Crystal record: Sc4Mn5RuSn2 (C2/m)

This crystal was built from Sc2Ru3Sn (P-3m1; itself a constructed crystal) by replacing 83.3% of the Ru by Mn in an ordered pattern.

Structure relaxed by r2SCAN in a DFT program. Relaxed separately: the hybrid HSE06 and PBEsol.

Computing times, on virtual CPUs of a shared AMD EPYC server
Method | k-points | One run
r2SCAN | 7×7×7 | 3.3 min on 2 CPUs
PBEsol | 7×7×7 | 2.1 min on 2 CPUs
r2SCAN+rVV10 | 7×7×7 | 84 s on 4 CPUs
HISS | 7×7×7 | 2.4 min on 16 CPUs
HSE06 | 7×7×7 | 2 min on 16 CPUs
PBEsol+DMFT (w2dynamics) | 8×8×8 | not given
One run is the wall time to compute the 12-atom cell from scratch, at fixed geometry with those k-points, plus any analysis of its bands, orbitals and charges, which differs between methods. DMFT's k-points and times are for primitive cells, which can have fewer atoms, and one run covers its bands and all the iterations of its loop.

r2SCAN tends to overstate a metal's moments. The formation energy's elemental references include antiferromagnetic fcc Mn. HSE06 tends to make a metal's bands too wide and its moments too large, so a GGA is often nearer to measurement. The density of states is a broadened average over interpolated bands, and can be 20% or more from the value at the Fermi level itself. The spins were started parallel, and another order may lie lower.

The crystal is monoclinic (C2/m). Its primitive cell in extended XYZ format, in Å:
12
Lattice="4.6188 0 0 -2.3094 4.0019 5.796 -2.3094 -4.0087 5.8009" pbc="T T T"
Sc -2.309 -1.271 6.759
Sc 0 2.561 6.741
Sc 2.309 1.265 4.838
Sc 0 -2.568 4.856
Mn 0 0 0
Mn 0 2.706 3.944
Mn 2.309 -1.358 3.849
Mn 0 -2.713 7.653
Mn -2.309 1.351 7.748
Ru 0 -0.003 5.798
Sn 0 0.032 2.908
Sn 0 -0.038 8.689

Property | r2SCAN | HSE06 | PBEsol
Formation energy (eV/atom) | −0.240 | −0.214 | −0.079
Spin moment per atom (μB) | 1.42 | 1.57 | 0.76
Volume per atom (Å³) | 17.88 | 18.95 | 15.51
Bulk modulus (GPa) | n/a | n/a | 125
Density of states within 0.4 eV of E_F (states/eV per atom) | 0.72 | 0.47 | 1.17

It has no band gap in r2SCAN. It has none in HISS or HSE06 either. The machine-learned potential PET-OMat-S disagrees on the bulk modulus, giving 49 GPa. Dynamical mean-field theory (PBEsol+DMFT in w2dynamics; U = 6 eV and J = 0.76 eV on Mn d; U = 4.7 eV and J = 0.62 eV on Ru d) describes the paramagnet at 600 K. Such results depend on U and J. The paramagnet is a bad metal, in which d electrons of Mn scatter too strongly to form quasiparticles, so it has no mass enhancement. It has unscreened d moments of up to 3.2 μB.

At 0 K, r2SCAN finds no imaginary vibration at the zone centre. Its r2SCAN energy of mixing from Sc2Ru3Sn and Sc2Mn3Sn in the P-3m1 structure is −11 meV/atom.